Relaxed structures: Ca3Sb2S4Te2

In Ca3Sb2S4Te2, one S atom in 16 (next to 3 Ca and 3 Sb) was replaced by P or As. All runs used one cell of 44 atoms, in which the atoms and the lattice relaxed.

Ca3Sb2S4Te2 (R-3m), relaxed in rVV10 (our DFT code):
{"group": "R-3m", "cell": {"a": 4.132, "c": 60.076}, "sites": [["Ca", "3a", 0, 0, 0], ["Ca", "6c", 0, 0, 0.2795], ["S", "6c", 0, 0, 0.0802], ["S", "6c", 0, 0, 0.3602], ["Sb", "6c", 0, 0, 0.4439], ["Te", "6c", 0, 0, 0.1927]]}

Ca3Sb2S4Te2 (R-3m), relaxed in BEEF-vdW (VASP):
{"group": "R-3m", "cell": {"a": 4.14, "c": 61.38}, "sites": [["Ca", "3a", 0, 0, 0], ["Ca", "6c", 0, 0, 0.2799], ["S", "6c", 0, 0, 0.0795], ["S", "6c", 0, 0, 0.36], ["Sb", "6c", 0, 0, 0.4424], ["Te", "6c", 0, 0, 0.1951]]}

Ca3Sb2S4Te2 (R-3m), relaxed in r2SCAN+D4 (our DFT code):
{"group": "R-3m", "cell": {"a": 4.086, "c": 60.188}, "sites": [["Ca", "3a", 0, 0, 0], ["Ca", "6c", 0, 0, 0.2796], ["S", "6c", 0, 0, 0.0801], ["S", "6c", 0, 0, 0.3602], ["Sb", "6c", 0, 0, 0.4431], ["Te", "6c", 0, 0, 0.1943]]}

Ca3Sb2S4Te2 (R-3m), relaxed in HSE06+D3(BJ) (our DFT code):
{"group": "R-3m", "cell": {"a": 4.026, "c": 58.273}, "sites": [["Ca", "3a", 0, 0, 0], ["Ca", "6c", 0, 0, 0.2785], ["S", "6c", 0, 0, 0.0819], ["S", "6c", 0, 0, 0.3608], ["Sb", "6c", 0, 0, 0.445], ["Te", "6c", 0, 0, 0.1916]]}

P substituting for S (next to 3 Ca and 3 Sb) in Ca3Sb2S4Te2 (R-3m), 1 in 16, spin-polarized, relaxed in r2SCAN+D3(BJ) (our DFT code):
{"group": "R3m", "cell": {"a": 8.13, "c": 59.935}, "sites": [["Ca", "3a", 0, 0, 0.2794], ["Ca", "3a", 0, 0, 0.7208], ["Ca", "3a", 0, 0, 0.9999], ["Ca", "9b", 0.1667, 0.3334, 0.6126], ["Ca", "9b", 0.1669, 0.3337, 0.3332], ["Ca", "9b", 0.1678, 0.3356, 0.0537], ["P", "3a", 0, 0, 0.0844], ["S", "3a", 0, 0, 0.36], ["S", "3a", 0, 0, 0.6396], ["S", "3a", 0, 0, 0.9195], ["S", "9b", 0.0002, 0.5001, 0.6397], ["S", "9b", 0.0003, 0.5001, 0.9196], ["S", "9b", 0.0021, 0.5011, 0.0801], ["S", "9b", 0.1669, 0.3338, 0.6937], ["Sb", "3a", 0, 0, 0.4433], ["Sb", "3a", 0, 0, 0.5562], ["Sb", "9b", 0.0001, 0.5, 0.5564], ["Sb", "9b", 0.1711, 0.3422, 0.7766], ["Te", "3a", 0, 0, 0.1936], ["Te", "3a", 0, 0, 0.8075], ["Te", "9b", 0.0003, 0.5001, 0.8062], ["Te", "9b", 0.167, 0.334, 0.5268]]}

P substituting for S (next to 3 Ca and 3 Sb) in Ca3Sb2S4Te2 (R-3m), 1 in 16, spin-polarized, relaxed in rVV10 (our DFT code):
{"group": "R3m", "cell": {"a": 8.243, "c": 60.187}, "sites": [["Ca", "3a", 0, 0, 0], ["Ca", "3a", 0, 0, 0.2793], ["Ca", "3a", 0, 0, 0.7206], ["Ca", "9b", 0.0005, 0.5003, 0.0001], ["Ca", "9b", 0.0029, 0.5015, 0.2797], ["Ca", "9b", 0.1667, 0.3333, 0.054], ["P", "3a", 0, 0, 0.916], ["S", "3a", 0, 0, 0.0802], ["S", "3a", 0, 0, 0.3603], ["S", "3a", 0, 0, 0.6401], ["S", "9b", 0.0006, 0.5003, 0.6397], ["S", "9b", 0.1668, 0.3335, 0.6936], ["S", "9b", 0.1669, 0.3338, 0.4135], ["S", "9b", 0.1675, 0.3349, 0.2534], ["Sb", "3a", 0, 0, 0.4444], ["Sb", "3a", 0, 0, 0.556], ["Sb", "9b", 0.0089, 0.5044, 0.5563], ["Sb", "9b", 0.1667, 0.3334, 0.7774], ["Te", "3a", 0, 0, 0.1914], ["Te", "3a", 0, 0, 0.8075], ["Te", "9b", 0.0011, 0.5005, 0.8076], ["Te", "9b", 0.1669, 0.3337, 0.526]]}

P substituting for S (next to 3 Ca and 3 Sb) in Ca3Sb2S4Te2 (R-3m), 1 in 16, spin-polarized, relaxed in BEEF-vdW (VASP):
{"group": "R3m", "cell": {"a": 8.261, "c": 61.324}, "sites": [["Ca", "3a", 0, 0, 0], ["Ca", "3a", 0, 0, 0.2794], ["Ca", "3a", 0, 0, 0.7203], ["Ca", "9b", 0.0001, 0.5001, 0.7203], ["Ca", "9b", 0.0006, 0.5003, 0.0001], ["Ca", "9b", 0.0034, 0.5017, 0.2801], ["P", "3a", 0, 0, 0.916], ["S", "3a", 0, 0, 0.0798], ["S", "3a", 0, 0, 0.3601], ["S", "3a", 0, 0, 0.6403], ["S", "9b", 0.0007, 0.5003, 0.6398], ["S", "9b", 0.1668, 0.3336, 0.6935], ["S", "9b", 0.1668, 0.3337, 0.4131], ["S", "9b", 0.1684, 0.3369, 0.254], ["Sb", "3a", 0, 0, 0.4431], ["Sb", "3a", 0, 0, 0.5578], ["Sb", "9b", 0, 0.5, 0.4428], ["Sb", "9b", 0.0109, 0.5054, 0.5573], ["Te", "3a", 0, 0, 0.1935], ["Te", "3a", 0, 0, 0.8054], ["Te", "9b", 0.0002, 0.5001, 0.1948], ["Te", "9b", 0.0008, 0.5004, 0.8055]]}

P substituting for S (next to 3 Ca and 3 Sb) in Ca3Sb2S4Te2 (R-3m), 1 in 16, spin-polarized, relaxed in r2SCAN+D4 (our DFT code):
{"group": "R3m", "cell": {"a": 8.15, "c": 60.235}, "sites": [["Ca", "3a", 0, 0, 0.2794], ["Ca", "3a", 0, 0, 0.7207], ["Ca", "3a", 0, 0, 0.9999], ["Ca", "9b", 0.1667, 0.3334, 0.6127], ["Ca", "9b", 0.1669, 0.3338, 0.3332], ["Ca", "9b", 0.1679, 0.3358, 0.0536], ["P", "3a", 0, 0, 0.0843], ["S", "3a", 0, 0, 0.3599], ["S", "3a", 0, 0, 0.6397], ["S", "3a", 0, 0, 0.9197], ["S", "9b", 0.0002, 0.5001, 0.6397], ["S", "9b", 0.0004, 0.5002, 0.9197], ["S", "9b", 0.0024, 0.5012, 0.0799], ["S", "9b", 0.1669, 0.3338, 0.6936], ["Sb", "3a", 0, 0, 0.443], ["Sb", "3a", 0, 0, 0.5564], ["Sb", "9b", 0, 0.5, 0.5566], ["Sb", "9b", 0.1712, 0.3424, 0.7765], ["Te", "3a", 0, 0, 0.194], ["Te", "3a", 0, 0, 0.8072], ["Te", "9b", 0.0002, 0.5001, 0.8059], ["Te", "9b", 0.167, 0.3341, 0.5272]]}

P substituting for S (next to 3 Ca and 3 Sb) in Ca3Sb2S4Te2 (R-3m), 1 in 16, spin-polarized, relaxed in HSE06+D3(BJ) (our DFT code):
{"group": "R3m", "cell": {"a": 8.014, "c": 58.53}, "sites": [["Ca", "3a", 0, 0, 0.2785], ["Ca", "3a", 0, 0, 0.7216], ["Ca", "3a", 0, 0, 0], ["Ca", "9b", 0.0001, 0.5001, 0.2784], ["Ca", "9b", 0.1668, 0.3336, 0.3333], ["Ca", "9b", 0.1675, 0.3349, 0.0546], ["P", "3a", 0, 0, 0.0854], ["S", "3a", 0, 0, 0.3605], ["S", "3a", 0, 0, 0.6392], ["S", "3a", 0, 0, 0.9181], ["S", "9b", 0.0001, 0.5001, 0.6392], ["S", "9b", 0.0004, 0.5002, 0.9181], ["S", "9b", 0.0011, 0.5006, 0.0816], ["S", "9b", 0.1669, 0.3337, 0.6941], ["Sb", "3a", 0, 0, 0.4452], ["Sb", "3a", 0, 0, 0.5543], ["Sb", "9b", 0.0002, 0.5001, 0.5549], ["Sb", "9b", 0.1706, 0.3412, 0.7781], ["Te", "3a", 0, 0, 0.1915], ["Te", "3a", 0, 0, 0.8097], ["Te", "9b", 0.0006, 0.5003, 0.8084], ["Te", "9b", 0.1675, 0.335, 0.5246]]}

As substituting for S (next to 3 Ca and 3 Sb) in Ca3Sb2S4Te2 (R-3m), 1 in 16, spin-polarized, relaxed in r2SCAN+D3(BJ) (our DFT code) (doubtful):
{"group": "R3m", "cell": {"a": 8.139, "c": 60.045}, "sites": [["As", "3a", 0, 0, 0.0839], ["Ca", "3a", 0, 0, 0.2794], ["Ca", "3a", 0, 0, 0.7208], ["Ca", "3a", 0, 0, 0.9999], ["Ca", "9b", 0.1668, 0.3337, 0.6126], ["Ca", "9b", 0.1673, 0.3347, 0.333], ["Ca", "9b", 0.1695, 0.339, 0.0532], ["S", "3a", 0, 0, 0.3595], ["S", "3a", 0, 0, 0.6395], ["S", "3a", 0, 0, 0.9196], ["S", "9b", 0.0002, 0.5001, 0.3602], ["S", "9b", 0.0003, 0.5001, 0.9197], ["S", "9b", 0.0004, 0.5002, 0.6396], ["S", "9b", 0.0027, 0.5013, 0.08], ["Sb", "3a", 0, 0, 0.443], ["Sb", "3a", 0, 0, 0.5564], ["Sb", "9b", 0, 0.5, 0.5565], ["Sb", "9b", 0.1691, 0.3383, 0.7772], ["Te", "3a", 0, 0, 0.1937], ["Te", "3a", 0, 0, 0.8086], ["Te", "9b", 0.1668, 0.3336, 0.5271], ["Te", "9b", 0.1672, 0.3344, 0.1396]]}

As substituting for S (next to 3 Ca and 3 Sb) in Ca3Sb2S4Te2 (R-3m), 1 in 16, spin-polarized, relaxed in rVV10 (our DFT code):
{"group": "R3m", "cell": {"a": 8.254, "c": 60.304}, "sites": [["As", "3a", 0, 0, 0.0836], ["Ca", "3a", 0, 0, 0.2794], ["Ca", "3a", 0, 0, 0.7208], ["Ca", "3a", 0, 0, 0.9999], ["Ca", "9b", 0.1669, 0.3337, 0.6126], ["Ca", "9b", 0.1675, 0.335, 0.3329], ["Ca", "9b", 0.1702, 0.3403, 0.0531], ["S", "3a", 0, 0, 0.3594], ["S", "3a", 0, 0, 0.6395], ["S", "3a", 0, 0, 0.9198], ["S", "9b", 0.0004, 0.5002, 0.6396], ["S", "9b", 0.0005, 0.5003, 0.9199], ["S", "9b", 0.0021, 0.5011, 0.0798], ["S", "9b", 0.1667, 0.3334, 0.6935], ["Sb", "3a", 0, 0, 0.4437], ["Sb", "3a", 0, 0, 0.5558], ["Sb", "9b", 0.1667, 0.3334, 0.8893], ["Sb", "9b", 0.169, 0.338, 0.7776], ["Te", "3a", 0, 0, 0.1927], ["Te", "3a", 0, 0, 0.8097], ["Te", "9b", 0.167, 0.334, 0.526], ["Te", "9b", 0.1672, 0.3343, 0.1407]]}

As substituting for S (next to 3 Ca and 3 Sb) in Ca3Sb2S4Te2 (R-3m), 1 in 16, spin-polarized, relaxed in BEEF-vdW (VASP):
{"group": "R3m", "cell": {"a": 8.272, "c": 61.563}, "sites": [["As", "3a", 0, 0, 0.0835], ["Ca", "3a", 0, 0, 0.2798], ["Ca", "3a", 0, 0, 0.7205], ["Ca", "3a", 0, 0, 0.9999], ["Ca", "9b", 0.1669, 0.3338, 0.613], ["Ca", "9b", 0.1675, 0.3351, 0.3329], ["Ca", "9b", 0.1703, 0.3406, 0.0526], ["S", "3a", 0, 0, 0.3592], ["S", "3a", 0, 0, 0.6397], ["S", "3a", 0, 0, 0.9204], ["S", "9b", 0, 0.5, 0.3599], ["S", "9b", 0.0004, 0.5002, 0.9205], ["S", "9b", 0.0004, 0.5002, 0.6398], ["S", "9b", 0.0044, 0.5022, 0.0791], ["Sb", "3a", 0, 0, 0.4415], ["Sb", "3a", 0, 0, 0.5574], ["Sb", "9b", 0.1667, 0.3334, 0.8908], ["Sb", "9b", 0.1697, 0.3394, 0.7765], ["Te", "3a", 0, 0, 0.1951], ["Te", "3a", 0, 0, 0.8074], ["Te", "9b", 0.1668, 0.3336, 0.5284], ["Te", "9b", 0.1676, 0.3352, 0.1384]]}

As substituting for S (next to 3 Ca and 3 Sb) in Ca3Sb2S4Te2 (R-3m), 1 in 16, spin-polarized, relaxed in r2SCAN+D4 (our DFT code):
{"group": "R3m", "cell": {"a": 8.159, "c": 60.342}, "sites": [["As", "3a", 0, 0, 0.9162], ["Ca", "3a", 0, 0, 0.0001], ["Ca", "3a", 0, 0, 0.2792], ["Ca", "3a", 0, 0, 0.7206], ["Ca", "9b", 0.0003, 0.5002, 0.7207], ["Ca", "9b", 0.0014, 0.5007, 0.0004], ["Ca", "9b", 0.0058, 0.5029, 0.2802], ["S", "3a", 0, 0, 0.0803], ["S", "3a", 0, 0, 0.3605], ["S", "3a", 0, 0, 0.6405], ["S", "9b", 0.1667, 0.3335, 0.9732], ["S", "9b", 0.1668, 0.3337, 0.6937], ["S", "9b", 0.1669, 0.3337, 0.4136], ["S", "9b", 0.1682, 0.3363, 0.2534], ["Sb", "3a", 0, 0, 0.4434], ["Sb", "3a", 0, 0, 0.5573], ["Sb", "9b", 0, 0.5, 0.4433], ["Sb", "9b", 0.0052, 0.5026, 0.5563], ["Te", "3a", 0, 0, 0.1917], ["Te", "3a", 0, 0, 0.8059], ["Te", "9b", 0.0005, 0.5002, 0.8059], ["Te", "9b", 0.001, 0.5005, 0.1941]]}

As substituting for S (next to 3 Ca and 3 Sb) in Ca3Sb2S4Te2 (R-3m), 1 in 16, spin-polarized, relaxed in HSE06+D3(BJ) (our DFT code):
{"group": "R3m", "cell": {"a": 8.023, "c": 58.612}, "sites": [["As", "3a", 0, 0, 0.915], ["Ca", "3a", 0, 0, 0.0001], ["Ca", "3a", 0, 0, 0.2783], ["Ca", "3a", 0, 0, 0.7216], ["Ca", "9b", 0.0003, 0.5001, 0.7216], ["Ca", "9b", 0.0013, 0.5007, 0.0003], ["Ca", "9b", 0.0053, 0.5027, 0.2792], ["S", "3a", 0, 0, 0.0819], ["S", "3a", 0, 0, 0.361], ["S", "3a", 0, 0, 0.6399], ["S", "9b", 0.1668, 0.3336, 0.9727], ["S", "9b", 0.1668, 0.3336, 0.4152], ["S", "9b", 0.1668, 0.3336, 0.6942], ["S", "9b", 0.1674, 0.3347, 0.2517], ["Sb", "3a", 0, 0, 0.4455], ["Sb", "3a", 0, 0, 0.555], ["Sb", "9b", 0.0039, 0.5019, 0.5546], ["Sb", "9b", 0.1668, 0.3335, 0.7784], ["Te", "3a", 0, 0, 0.1892], ["Te", "3a", 0, 0, 0.8085], ["Te", "9b", 0.0005, 0.5003, 0.1915], ["Te", "9b", 0.0013, 0.5007, 0.8086]]}
